Relaxed structures from a DFT study of the reaction SiHCl3(g) → SiHCl2* + Cl* (dissociative adsorption) at the two atoms of one dimer (bare Si and bare Si) on otherwise H-covered Si(001)-2×1, with one Sb atom in the nearest like top site that isn't bonded to the site

They can include metastable forms and reference structures, such as a clean host or a free molecule. Learned potentials proposed many of the starting structures, and made any amorphous part.

A slab (Cl3H46SbSi112), relaxed in r2SCAN+rVV10 with the first 64 atoms held:
162
Lattice="15.3748 0 0 0 15.3748 0 0 0 27.5" pbc="T T F"
H 1.922 0.789 6
H 5.766 0.789 6
H 9.609 0.789 6
H 13.453 0.789 6
H 1.922 3.055 6
H 5.766 3.055 6
H 9.609 3.055 6
H 13.453 3.055 6
H 1.922 4.633 6
H 5.766 4.633 6
H 9.609 4.633 6
H 13.453 4.633 6
H 1.922 6.899 6
H 5.766 6.899 6
H 9.609 6.899 6
H 13.453 6.899 6
H 1.922 8.476 6
H 5.766 8.476 6
H 9.609 8.476 6
H 13.453 8.476 6
H 1.922 10.742 6
H 5.766 10.742 6
H 9.609 10.742 6
H 13.453 10.742 6
H 1.922 12.32 6
H 5.766 12.32 6
H 9.609 12.32 6
H 13.453 12.32 6
H 1.922 14.586 6
H 5.766 14.586 6
H 9.609 14.586 6
H 13.453 14.586 6
Si 1.922 1.922 6.968
Si 5.766 1.922 6.968
Si 9.609 1.922 6.968
Si 13.453 1.922 6.968
Si 1.922 5.766 6.968
Si 5.766 5.766 6.968
Si 9.609 5.766 6.968
Si 13.453 5.766 6.968
Si 1.922 9.609 6.968
Si 5.766 9.609 6.968
Si 9.609 9.609 6.968
Si 13.453 9.609 6.968
Si 1.922 13.453 6.968
Si 5.766 13.453 6.968
Si 9.609 13.453 6.968
Si 13.453 13.453 6.968
Si 0 1.922 8.327
Si 3.844 1.922 8.327
Si 7.687 1.922 8.327
Si 11.531 1.922 8.327
Si 0 5.766 8.327
Si 3.844 5.766 8.327
Si 7.687 5.766 8.327
Si 11.531 5.766 8.327
Si 0 9.609 8.327
Si 3.844 9.609 8.327
Si 7.687 9.609 8.327
Si 11.531 9.609 8.327
Si 0 13.453 8.327
Si 3.844 13.453 8.327
Si 7.687 13.453 8.327
Si 11.531 13.453 8.327
Si 3.874 0 9.683
Si 7.653 0 9.684
Si 11.562 0 9.685
Si 15.341 0 9.685
Si 3.882 3.845 9.688
Si 7.654 3.844 9.682
Si 11.572 3.842 9.679
Si 15.345 3.844 9.686
Si 3.877 7.687 9.686
Si 7.652 7.686 9.688
Si 11.556 7.687 9.689
Si 15.342 7.687 9.685
Si 3.877 11.529 9.685
Si 7.651 11.533 9.679
Si 11.573 11.533 9.676
Si 15.344 11.531 9.684
Si 9.617 3.835 10.942
Si 9.616 11.546 10.932
Si 1.92 0 10.96
Si 9.607 0.002 10.959
Si 1.925 3.843 10.959
Si 1.921 7.687 10.961
Si 9.602 7.684 10.972
Si 1.922 11.529 10.96
Si 5.762 0 11.123
Si 5.771 3.848 11.135
Si 13.454 3.842 11.128
Si 5.763 7.687 11.133
Si 13.448 7.688 11.123
Si 5.766 11.527 11.127
Si 13.455 11.532 11.126
Si 13.451 15.372 11.126
Si 1.92 1.922 12.277
Si 9.603 1.928 12.269
Si 9.581 5.743 12.278
Si 1.925 5.764 12.276
Si 1.919 9.609 12.279
Si 9.576 9.633 12.257
Si 1.919 13.452 12.276
Si 9.605 13.451 12.266
Si 5.762 1.921 12.527
Si 13.45 1.919 12.53
Si 5.778 5.768 12.545
Si 13.457 5.77 12.528
Si 5.774 9.609 12.536
Si 13.458 9.607 12.527
Si 5.759 13.451 12.521
Si 13.449 13.451 12.532
Si 0.107 1.921 13.772
Si 3.732 1.921 13.772
Si 7.797 1.903 13.753
Si 11.41 1.911 13.758
Si 11.424 5.724 13.772
Si 0.112 5.764 13.774
Si 3.74 5.763 13.769
Si 7.809 5.837 13.795
Si 0.108 9.608 13.781
Si 3.738 9.61 13.766
Si 7.802 9.576 13.786
Si 11.417 9.658 13.75
Si 7.789 13.438 13.754
Si 11.412 13.449 13.766
Si 0.107 13.451 13.77
Si 3.732 13.451 13.768
Si 10.441 7.698 14.539
Si 0.718 3.842 14.993
Si 3.129 3.844 14.993
Si 10.841 3.814 15.013
Si 0.738 7.684 14.987
Si 3.141 7.687 14.984
Si 0.717 11.532 14.995
Si 3.126 11.529 14.99
Si 8.367 11.522 14.982
Si 10.771 11.545 14.997
Si 0.716 15.373 14.99
Si 3.125 15.373 14.989
Si 8.387 15.356 14.968
Si 10.795 15.368 14.983
Si 8.233 7.711 15.187
Sb 8.223 3.845 15.437
H 11.517 3.807 16.343
H 0.18 -0.001 16.383
H 11.333 0 16.376
H 0.178 3.847 16.386
H 3.66 3.843 16.388
H 13.304 6.073 16.358
H 0.24 7.672 16.393
H 3.666 7.688 16.381
H 0.18 11.533 16.389
H 3.662 11.531 16.383
H 7.842 11.542 16.379
H 11.328 11.524 16.38
H 3.659 15.373 16.383
H 7.847 15.369 16.36
Cl 12.883 8.801 17.182
Si 12.934 6.802 17.579
Cl 11.083 6.233 18.184
Cl 14.286 6.419 19.039

A slab (Cl3H46SbSi112), relaxed in r2SCAN+rVV10 with the first 64 atoms held:
162
Lattice="15.3748 0 0 0 15.3748 0 0 0 27.5" pbc="T T F"
H 1.922 0.789 6
H 5.766 0.789 6
H 9.609 0.789 6
H 13.453 0.789 6
H 1.922 3.055 6
H 5.766 3.055 6
H 9.609 3.055 6
H 13.453 3.055 6
H 1.922 4.633 6
H 5.766 4.633 6
H 9.609 4.633 6
H 13.453 4.633 6
H 1.922 6.899 6
H 5.766 6.899 6
H 9.609 6.899 6
H 13.453 6.899 6
H 1.922 8.476 6
H 5.766 8.476 6
H 9.609 8.476 6
H 13.453 8.476 6
H 1.922 10.742 6
H 5.766 10.742 6
H 9.609 10.742 6
H 13.453 10.742 6
H 1.922 12.32 6
H 5.766 12.32 6
H 9.609 12.32 6
H 13.453 12.32 6
H 1.922 14.586 6
H 5.766 14.586 6
H 9.609 14.586 6
H 13.453 14.586 6
Si 1.922 1.922 6.968
Si 5.766 1.922 6.968
Si 9.609 1.922 6.968
Si 13.453 1.922 6.968
Si 1.922 5.766 6.968
Si 5.766 5.766 6.968
Si 9.609 5.766 6.968
Si 13.453 5.766 6.968
Si 1.922 9.609 6.968
Si 5.766 9.609 6.968
Si 9.609 9.609 6.968
Si 13.453 9.609 6.968
Si 1.922 13.453 6.968
Si 5.766 13.453 6.968
Si 9.609 13.453 6.968
Si 13.453 13.453 6.968
Si 0 1.922 8.327
Si 3.844 1.922 8.327
Si 7.687 1.922 8.327
Si 11.531 1.922 8.327
Si 0 5.766 8.327
Si 3.844 5.766 8.327
Si 7.687 5.766 8.327
Si 11.531 5.766 8.327
Si 0 9.609 8.327
Si 3.844 9.609 8.327
Si 7.687 9.609 8.327
Si 11.531 9.609 8.327
Si 0 13.453 8.327
Si 3.844 13.453 8.327
Si 7.687 13.453 8.327
Si 11.531 13.453 8.327
Si 3.874 0 9.682
Si 7.655 0.001 9.685
Si 11.563 0.001 9.683
Si 15.341 0 9.685
Si 3.88 3.845 9.687
Si 7.651 3.843 9.681
Si 11.571 3.841 9.676
Si 15.344 3.843 9.684
Si 3.878 7.688 9.687
Si 7.651 7.688 9.69
Si 11.552 7.688 9.69
Si 15.342 7.688 9.685
Si 3.879 11.529 9.686
Si 7.652 11.531 9.682
Si 11.572 11.533 9.675
Si 15.347 11.531 9.684
Si 9.615 3.831 10.936
Si 9.618 11.541 10.937
Si 1.92 0 10.958
Si 9.61 0.005 10.959
Si 1.923 3.843 10.958
Si 1.922 7.688 10.961
Si 9.599 7.686 10.979
Si 1.925 11.529 10.961
Si 5.762 0 11.122
Si 13.45 0.001 11.125
Si 5.768 3.848 11.135
Si 13.453 3.838 11.123
Si 5.763 7.69 11.138
Si 13.446 7.688 11.122
Si 5.766 11.523 11.133
Si 13.455 11.536 11.121
Si 1.919 1.922 12.275
Si 9.606 1.93 12.273
Si 9.582 5.736 12.271
Si 1.92 5.764 12.274
Si 1.925 9.609 12.281
Si 9.577 9.632 12.275
Si 1.92 13.453 12.273
Si 9.61 13.453 12.261
Si 5.76 1.92 12.527
Si 13.448 1.921 12.531
Si 5.768 5.769 12.546
Si 13.457 5.764 12.518
Si 13.46 9.612 12.519
Si 5.758 13.451 12.52
Si 13.451 13.454 12.528
Si 5.77 9.608 12.553
Si 7.792 13.444 13.743
Si 0.106 1.921 13.768
Si 3.731 1.921 13.77
Si 7.795 1.901 13.75
Si 11.41 1.918 13.77
Si 11.426 5.713 13.759
Si 0.106 5.762 13.768
Si 3.729 5.766 13.772
Si 7.804 5.819 13.783
Si 0.108 9.611 13.769
Si 3.732 9.606 13.787
Si 7.799 9.586 13.807
Si 11.432 9.666 13.763
Si 0.106 13.455 13.766
Si 3.731 13.452 13.767
Si 11.416 13.457 13.763
Si 10.472 7.691 14.526
Si 0.715 -0.001 14.988
Si 3.124 -0.001 14.988
Si 0.713 3.841 14.989
Si 3.122 3.843 14.991
Si 10.836 3.823 15.025
Si 0.704 7.686 14.986
Si 3.11 7.681 14.997
Si 0.71 11.534 14.987
Si 3.117 11.536 14.992
Si 8.378 11.542 14.984
Si 10.78 11.557 15.001
Si 8.387 15.356 14.966
Si 10.794 15.37 14.985
Si 8.267 7.691 15.147
Sb 8.215 3.841 15.435
H 0.173 3.843 16.381
H 3.655 3.841 16.385
H 11.495 3.848 16.363
H 0.161 7.684 16.377
H 3.621 7.66 16.397
H 0.171 11.534 16.379
H 11.33 11.539 16.389
H 3.634 11.557 16.391
H 7.866 11.62 16.383
H 0.178 15.373 16.381
H 3.659 15.372 16.382
H 7.842 15.363 16.356
H 11.329 15.37 16.379
Cl 5.777 9.579 17.422
H 8.652 9.49 17.761
Si 7.44 9.266 18.554
Cl 7.424 7.366 19.267
Cl 7.413 10.577 20.109

A slab (Cl3H46SbSi112), relaxed in r2SCAN+rVV10 with the first 64 atoms held:
162
Lattice="15.3748 0 0 0 15.3748 0 0 0 27.5" pbc="T T F"
H 1.922 0.789 6
H 5.766 0.789 6
H 9.609 0.789 6
H 13.453 0.789 6
H 1.922 3.055 6
H 5.766 3.055 6
H 9.609 3.055 6
H 13.453 3.055 6
H 1.922 4.633 6
H 5.766 4.633 6
H 9.609 4.633 6
H 13.453 4.633 6
H 1.922 6.899 6
H 5.766 6.899 6
H 9.609 6.899 6
H 13.453 6.899 6
H 1.922 8.476 6
H 5.766 8.476 6
H 9.609 8.476 6
H 13.453 8.476 6
H 1.922 10.742 6
H 5.766 10.742 6
H 9.609 10.742 6
H 13.453 10.742 6
H 1.922 12.32 6
H 5.766 12.32 6
H 9.609 12.32 6
H 13.453 12.32 6
H 1.922 14.586 6
H 5.766 14.586 6
H 9.609 14.586 6
H 13.453 14.586 6
Si 1.922 1.922 6.968
Si 5.766 1.922 6.968
Si 9.609 1.922 6.968
Si 13.453 1.922 6.968
Si 1.922 5.766 6.968
Si 5.766 5.766 6.968
Si 9.609 5.766 6.968
Si 13.453 5.766 6.968
Si 1.922 9.609 6.968
Si 5.766 9.609 6.968
Si 9.609 9.609 6.968
Si 13.453 9.609 6.968
Si 1.922 13.453 6.968
Si 5.766 13.453 6.968
Si 9.609 13.453 6.968
Si 13.453 13.453 6.968
Si 0 1.922 8.327
Si 3.844 1.922 8.327
Si 7.687 1.922 8.327
Si 11.531 1.922 8.327
Si 0 5.766 8.327
Si 3.844 5.766 8.327
Si 7.687 5.766 8.327
Si 11.531 5.766 8.327
Si 0 9.609 8.327
Si 3.844 9.609 8.327
Si 7.687 9.609 8.327
Si 11.531 9.609 8.327
Si 0 13.453 8.327
Si 3.844 13.453 8.327
Si 7.687 13.453 8.327
Si 11.531 13.453 8.327
Si 3.875 0 9.683
Si 7.656 0.001 9.686
Si 11.562 0 9.685
Si 15.341 0 9.686
Si 3.882 3.845 9.688
Si 7.652 3.843 9.683
Si 11.57 3.842 9.679
Si 15.345 3.843 9.685
Si 3.877 7.687 9.686
Si 7.65 7.687 9.686
Si 11.556 7.687 9.686
Si 15.344 7.687 9.684
Si 3.879 11.529 9.686
Si 7.651 11.532 9.68
Si 11.571 11.533 9.676
Si 15.346 11.531 9.684
Si 9.614 3.833 10.942
Si 9.615 11.545 10.935
Si 1.921 0 10.959
Si 9.609 0.004 10.964
Si 1.925 3.844 10.96
Si 1.922 7.687 10.96
Si 9.601 7.684 10.967
Si 1.924 11.53 10.96
Si 5.764 -0.001 11.124
Si 13.45 -0.001 11.128
Si 13.454 3.839 11.125
Si 5.77 3.85 11.138
Si 5.763 7.688 11.134
Si 13.449 7.688 11.119
Si 5.767 11.523 11.132
Si 13.456 11.534 11.123
Si 1.921 1.922 12.276
Si 9.608 1.93 12.278
Si 9.577 5.744 12.27
Si 1.923 5.766 12.277
Si 1.921 9.608 12.278
Si 9.573 9.629 12.256
Si 1.921 13.452 12.275
Si 9.606 13.451 12.269
Si 5.762 1.92 12.528
Si 13.448 1.921 12.533
Si 5.776 5.773 12.548
Si 13.459 5.768 12.518
Si 5.777 9.605 12.544
Si 13.46 9.608 12.519
Si 5.761 13.45 12.523
Si 13.451 13.452 12.531
Si 11.418 9.653 13.738
Si 0.107 1.921 13.769
Si 3.733 1.922 13.771
Si 7.797 1.903 13.754
Si 11.413 1.92 13.775
Si 11.421 5.723 13.751
Si 0.109 5.764 13.771
Si 3.735 5.768 13.774
Si 7.81 5.846 13.792
Si 0.107 9.609 13.773
Si 3.735 9.606 13.771
Si 7.809 9.561 13.795
Si 7.791 13.436 13.758
Si 0.108 13.453 13.769
Si 3.733 13.451 13.769
Si 11.416 13.451 13.766
Si 10.467 7.69 14.557
Si 0.717 -0.001 14.989
Si 3.125 -0.001 14.989
Si 0.715 3.842 14.99
Si 3.125 3.845 14.991
Si 10.84 3.834 15.022
Si 0.713 7.686 14.992
Si 3.121 7.688 14.995
Si 0.716 11.532 14.991
Si 3.125 11.529 14.989
Si 8.373 11.515 14.981
Si 10.779 11.54 14.991
Si 8.388 15.356 14.971
Si 10.797 15.368 14.988
Si 8.236 7.7 15.214
Sb 8.219 3.852 15.431
H 0.18 -0.001 16.382
H 0.176 3.844 16.382
H 3.657 3.842 16.386
H 11.499 3.865 16.361
H 0.171 7.684 16.384
H 3.651 7.688 16.39
H 0.177 11.532 16.384
H 3.658 11.533 16.384
H 7.855 11.537 16.382
H 11.343 11.513 16.375
H 3.659 15.373 16.383
H 7.848 15.369 16.363
H 11.331 15.367 16.382
Cl 12.065 7.834 17.126
H 9.743 9.517 17.445
Si 10.62 8.715 18.3
Cl 9.585 7.262 19.248
Cl 11.558 9.902 19.649
